Relaxed surfaces of Hf11N12 (R-3m)

Miller indices refer to the conventional cell with roughly a = 6.3 Å, c = 24.1 Å. A slab's termination, or an adsorbate's site, needn't be the most stable one. Unless it was free, the lattice is the bulk crystal's, which may come from another functional.

A (10-11) slab (22 Hf and 24 N atoms), relaxed in r2SCAN with the first 19 atoms held:
46
Lattice="6.304 0 0 -3.152 8.1945 0 0 0 25.3583" pbc="T T F"
N -1.508 6.7 10.729
N 1.508 6.7 10.729
Hf 3.152 0 11.362
N -1.576 4.097 11.362
N 1.576 4.097 11.362
N 1.644 1.494 11.995
N 4.66 1.494 11.995
Hf 0 2.972 12.525
Hf 3.152 3.045 12.535
Hf -1.598 5.82 12.823
Hf 1.598 5.82 12.823
N 0 7.368 13.417
N 3.152 7.332 13.505
Hf 1.576 0.606 14.024
Hf 4.728 0.606 14.024
N 0 4.703 14.024
N 3.152 4.703 14.024
N 3.152 2.075 14.542
N 0 2.039 14.631
Hf -1.576 4.673 7.715
Hf 1.576 4.673 7.715
N 0 6.215 8.016
N 3.152 6.203 8.051
N 0 3.508 8.622
N 3.152 3.491 8.648
Hf -1.616 7.544 8.842
Hf 1.616 7.544 8.842
N 0 0.804 9.17
N 3.152 0.767 9.355
Hf 1.534 2.32 9.813
Hf 4.77 2.32 9.813
Hf 0 5.139 10.19
Hf 3.152 5.186 10.21
Hf 1.6 3.595 15.197
Hf 4.704 3.595 15.197
Hf 3.152 6.385 15.646
Hf 0 6.522 15.709
N -1.677 7.923 15.968
N 1.677 7.923 15.968
Hf 0 1.237 16.648
N -1.575 5.281 16.763
N 1.575 5.281 16.763
N 1.455 2.637 17.352
N 4.849 2.637 17.352
Hf 3.152 3.823 17.658
Hf 0 4.123 17.694

A (20-25) slab (55 Hf and 60 N atoms), relaxed in r2SCAN with the first 35 atoms held:
115
Lattice="6.304 0 0 -3.152 18.3887 0 0 0 26.8605" pbc="T T F"
Hf 3.152 0.48 11.311
Hf 0 0.552 11.3
Hf -1.598 9.694 11.345
Hf 1.598 9.694 11.345
N 0 2.571 12.244
N 3.152 2.571 12.244
N -1.576 11.765 12.244
N 1.576 11.765 12.244
Hf -1.554 13.837 13.144
Hf 1.554 13.837 13.144
Hf 0 4.59 13.189
Hf 3.152 4.662 13.178
N 1.508 6.23 13.257
N 4.796 6.23 13.257
N 3.152 15.491 13.264
Hf 0 7.844 13.43
N 0 15.482 13.359
Hf -1.576 17.038 13.43
Hf 1.576 17.038 13.43
N 0 0.205 13.501
N 3.152 0.196 13.596
N -1.508 9.457 13.604
N 1.508 9.457 13.604
Hf 1.554 1.85 13.717
Hf 4.75 1.85 13.717
Hf 3.152 11.025 13.683
Hf 0 11.097 13.672
N 1.576 3.922 14.616
N 4.728 3.922 14.616
N 0 13.116 14.616
N 3.152 13.116 14.616
Hf 1.598 5.993 15.516
Hf 4.705 5.993 15.516
Hf 3.152 15.207 15.55
Hf 0 15.135 15.561
N -1.547 9.317 7.696
N 1.547 9.317 7.696
Hf 3.152 1.915 8.511
Hf 0 2.203 8.49
N 1.702 3.465 8.503
N 4.601 3.465 8.503
Hf -1.571 11.135 8.527
Hf 1.57 11.135 8.527
N 0 12.764 8.485
N 3.152 12.779 8.451
Hf 3.152 5.126 8.682
Hf 0 8.319 8.657
Hf 3.152 8.36 8.736
N 0 15.868 8.661
Hf -1.549 14.334 8.81
Hf 1.549 14.334 8.81
N 1.702 6.722 8.885
N 4.602 6.722 8.884
N 3.152 15.861 8.851
Hf -1.536 17.429 9.072
Hf 1.536 17.429 9.072
N 1.556 1.164 9.832
N 4.748 1.164 9.832
N 0 10.364 9.879
N 3.152 10.415 9.851
Hf 1.548 3.264 10.783
Hf 4.756 3.264 10.783
N 3.152 4.943 10.816
Hf 3.152 12.442 10.835
Hf 0 12.512 10.842
N -1.622 14.081 10.868
N 1.622 14.081 10.868
N 0 4.938 10.997
Hf 1.563 6.511 10.983
Hf 4.741 6.511 10.983
N 3.152 8.085 11.042
Hf 3.152 15.689 11.093
N 0 8.033 11.181
N -1.627 17.28 11.223
N 1.627 17.28 11.223
N 0 7.662 15.674
N -1.493 16.763 15.672
N 1.493 16.763 15.672
N 3.152 7.636 15.781
Hf 1.581 9.221 15.765
Hf 4.723 9.221 15.765
Hf 0 18.305 15.818
N 0 10.748 15.877
N 1.641 1.595 15.996
N 4.663 1.595 15.996
Hf 0 3.201 16.021
Hf 3.152 3.249 16.034
N 3.152 10.745 16.04
Hf -1.546 12.373 16.055
Hf 1.546 12.373 16.055
N 0 5.292 16.982
N 3.152 5.278 17.014
N -1.589 14.474 16.974
N 1.589 14.474 16.974
Hf 3.152 7.411 17.92
Hf 0 7.594 17.923
N 1.667 8.844 18.002
N 4.637 8.844 18.002
N 0 18.268 18
Hf 1.535 1.36 18.059
Hf 4.769 1.36 18.059
Hf -1.6 16.503 18.114
Hf 1.6 16.503 18.114
Hf 3.152 10.666 18.169
Hf 1.57 4.528 18.268
Hf 4.734 4.528 18.268
Hf 3.152 13.77 18.333
N 3.152 18.306 18.268
N 0 2.922 18.382
N 3.152 2.912 18.418
N -1.688 12.188 18.371
N 1.688 12.188 18.371
Hf 0 13.59 18.352
N 0 15.571 19.04
N 3.152 15.624 19.149

A (10-14) slab (33 Hf and 36 N atoms), relaxed in r2SCAN with the first 23 atoms held:
69
Lattice="6.304 0 0 0 10.8085 0 0 0 25.9908" pbc="T T F"
Hf 1.554 4.803 11.536
Hf 4.75 4.803 11.536
N 0 3.15 11.687
N 3.152 3.162 11.781
Hf 1.576 1.617 11.959
Hf 4.728 1.617 11.959
N 1.576 7.021 11.959
N 4.728 7.021 11.959
N 0 0.071 12.136
N 3.152 0.084 12.231
Hf 1.598 9.239 12.382
Hf 4.705 9.239 12.382
Hf 0 6.615 13.525
Hf 3.152 6.683 13.498
N 1.644 5.067 13.792
N 4.66 5.067 13.792
Hf 3.152 3.455 13.977
N 0 8.859 13.977
N 3.152 8.859 13.977
N 1.644 1.843 14.162
N 4.66 1.843 14.162
Hf 0 0.296 14.429
Hf 3.152 0.228 14.455
N 3.152 10.289 7.514
Hf 1.623 1.168 7.698
Hf 4.681 1.168 7.698
N 0 10.306 7.757
N 1.59 3.416 7.959
N 4.714 3.416 7.959
N 0 7.16 8.02
N 3.152 7.162 8.049
Hf 1.605 8.796 8.016
Hf 4.699 8.796 8.016
Hf 1.587 5.505 8.428
Hf 4.717 5.505 8.428
Hf 0 3.022 9.404
Hf 3.152 2.952 9.459
N 1.518 1.362 9.758
N 4.786 1.362 9.758
N 0 5.188 9.902
N 3.152 5.187 9.937
Hf 0 10.594 9.965
N 1.531 8.965 10.072
N 4.773 8.965 10.072
Hf 0 7.348 10.406
Hf 3.152 7.42 10.395
Hf 1.603 8.483 15.575
Hf 4.701 8.483 15.575
N 3.152 6.84 15.762
Hf 1.577 5.316 15.948
Hf 4.727 5.316 15.948
N 0 6.888 15.944
N 1.581 10.697 16.012
N 4.723 10.697 16.012
N 3.152 3.759 16.149
N 0 3.782 16.255
Hf 1.562 2.083 16.401
Hf 4.742 2.083 16.401
Hf 3.152 10.345 17.53
Hf 0 10.45 17.494
N 3.152 1.694 17.91
N 1.444 8.829 17.874
N 4.86 8.829 17.874
N 0 1.711 17.973
Hf 0 7.365 18.022
Hf 0 3.871 18.33
Hf 3.152 3.984 18.277
N 1.522 5.215 18.28
N 4.782 5.215 18.28

A (02-21) slab (44 Hf and 48 N atoms), relaxed in r2SCAN with the first 34 atoms held:
92
Lattice="6.304 0 0 -3.152 16.083 0 0 0 27.3707" pbc="T T F"
Hf 1.598 2.107 11.734
Hf 4.705 2.107 11.734
Hf 0 10.217 11.729
Hf 3.152 10.153 11.696
Hf 1.576 7.424 12.327
Hf 4.728 7.424 12.327
Hf 3.152 15.465 12.327
Hf 3.152 4.63 12.924
Hf -1.554 12.741 12.919
Hf 1.554 12.741 12.919
Hf 0 4.695 12.958
N 0 8.638 13.302
N 1.508 0.583 13.419
N 4.796 0.583 13.419
N 3.152 8.575 13.374
N 1.576 3.249 13.683
N 4.728 3.249 13.683
N 0 11.29 13.683
N 3.152 11.29 13.683
N 1.644 5.914 13.947
N 4.66 5.914 13.947
N 3.152 14.005 13.992
N 0 13.942 14.064
Hf 3.152 1.802 14.408
Hf 0 1.867 14.441
Hf -1.554 9.839 14.446
Hf 1.554 9.839 14.446
Hf 3.152 7.115 15.039
Hf -1.576 15.156 15.039
Hf 1.576 15.156 15.039
Hf 1.554 4.39 15.631
Hf 4.75 4.39 15.631
Hf 0 12.363 15.636
Hf 3.152 12.428 15.67
Hf 0 5.404 7.691
Hf 3.152 5.677 7.871
N 1.554 1.301 8.239
N 4.75 1.301 8.239
N 1.581 4.073 8.19
N 4.723 4.073 8.19
N 1.446 6.715 8.551
N 4.858 6.715 8.551
Hf 3.152 2.426 8.802
Hf 0 2.466 8.8
N 0 14.488 8.949
N 3.152 14.507 8.872
Hf -1.568 15.743 9.443
Hf 1.568 15.743 9.443
Hf 0 7.772 9.661
Hf 1.624 5.046 10.243
Hf 4.68 5.046 10.243
Hf 3.152 13.078 10.241
Hf 0 13.191 10.418
N 3.152 0.992 10.585
N 0 0.832 10.738
N 0 3.524 10.909
N 3.152 3.569 10.918
N -1.478 8.933 10.865
N 1.478 8.933 10.865
N -1.598 11.655 10.997
N 1.598 11.655 10.997
N 0 6.329 11.27
N -1.676 14.252 11.326
N 1.676 14.252 11.326
N 3.152 6.235 11.397
N 0 0.257 16.098
N 1.638 8.289 16.127
N 4.666 8.289 16.127
N 3.152 0.145 16.154
N 3.152 2.918 16.411
N -1.585 10.981 16.405
N 1.585 10.981 16.405
N 0 2.931 16.466
N 3.152 5.714 16.662
N -1.518 13.66 16.727
N 1.518 13.66 16.727
N 0 5.633 16.808
Hf 1.568 1.552 16.982
Hf 4.736 1.552 16.982
Hf 0 9.521 17.104
Hf 3.152 9.577 17.161
Hf 1.531 6.849 17.619
Hf 4.773 6.849 17.619
Hf 0 14.652 17.709
Hf -1.542 11.976 18.306
Hf 1.542 11.976 18.306
N 0 7.897 18.802
N 3.152 7.879 18.845
N 0 10.657 19.187
N 3.152 10.713 19.252
Hf -1.576 9.216 19.663
Hf 1.576 9.216 19.663

A (01-12) slab (33 Hf and 36 N atoms), relaxed in r2SCAN with the first 23 atoms held:
69
Lattice="6.304 0 0 0 8.7798 0 0 0 29.0499" pbc="T T F"
Hf 1.598 3.742 12.468
Hf 4.705 3.742 12.468
N 0 2.127 12.746
N 3.152 2.127 12.746
Hf 0 6.517 12.746
Hf 1.598 0.511 13.025
Hf 4.705 0.511 13.025
N 3.152 4.532 13.928
N 0 4.614 13.879
N 1.508 7.321 14.156
N 4.796 7.321 14.156
Hf 3.152 2.544 14.936
Hf 0 2.595 14.988
N 1.576 0.995 15.23
N 4.728 0.995 15.23
Hf 1.576 5.385 15.23
Hf 4.728 5.385 15.23
Hf 0 8.227 15.525
Hf 3.152 8.176 15.473
N 1.644 3.449 16.305
N 4.66 3.449 16.305
N 0 6.238 16.533
N 3.152 6.156 16.582
N 0 4.324 7.557
Hf 1.565 5.904 7.63
Hf 4.739 5.904 7.63
N 3.152 4.393 7.719
Hf 3.152 0.165 7.888
Hf 1.619 2.91 8.135
Hf 4.685 2.91 8.135
N 0 6.79 8.887
N 3.152 6.936 8.883
N 1.627 0.792 9.11
N 4.677 0.792 9.11
Hf 0 4.806 9.982
Hf 3.152 4.895 10.07
N 1.574 3.244 10.264
N 4.73 3.244 10.264
Hf 1.589 7.644 10.271
Hf 4.715 7.644 10.271
Hf 0 1.622 10.473
Hf 3.152 1.705 10.564
N 1.504 5.708 11.348
N 4.8 5.708 11.348
N 0 8.408 11.619
N 3.152 8.492 11.558
Hf 1.537 1.49 17.494
Hf 4.767 1.49 17.494
Hf 3.152 4.24 17.755
N 0 8.645 17.766
N 3.152 8.668 17.786
Hf 1.543 7.064 17.948
Hf 4.761 7.064 17.948
N 3.152 2.371 18.838
N 0 2.201 18.924
N 1.685 5.109 19.025
N 4.619 5.109 19.025
Hf 0 0.397 20.214
Hf 3.152 0.371 20.172
Hf 0 5.897 20.221
N 1.586 7.434 20.197
N 4.718 7.434 20.197
Hf 1.565 3.187 20.432
Hf 4.739 3.187 20.432
Hf 3.152 5.934 20.448
N 1.598 1.264 21.106
N 4.706 1.264 21.106
N 0 4.225 21.259
N 3.152 4.161 21.333
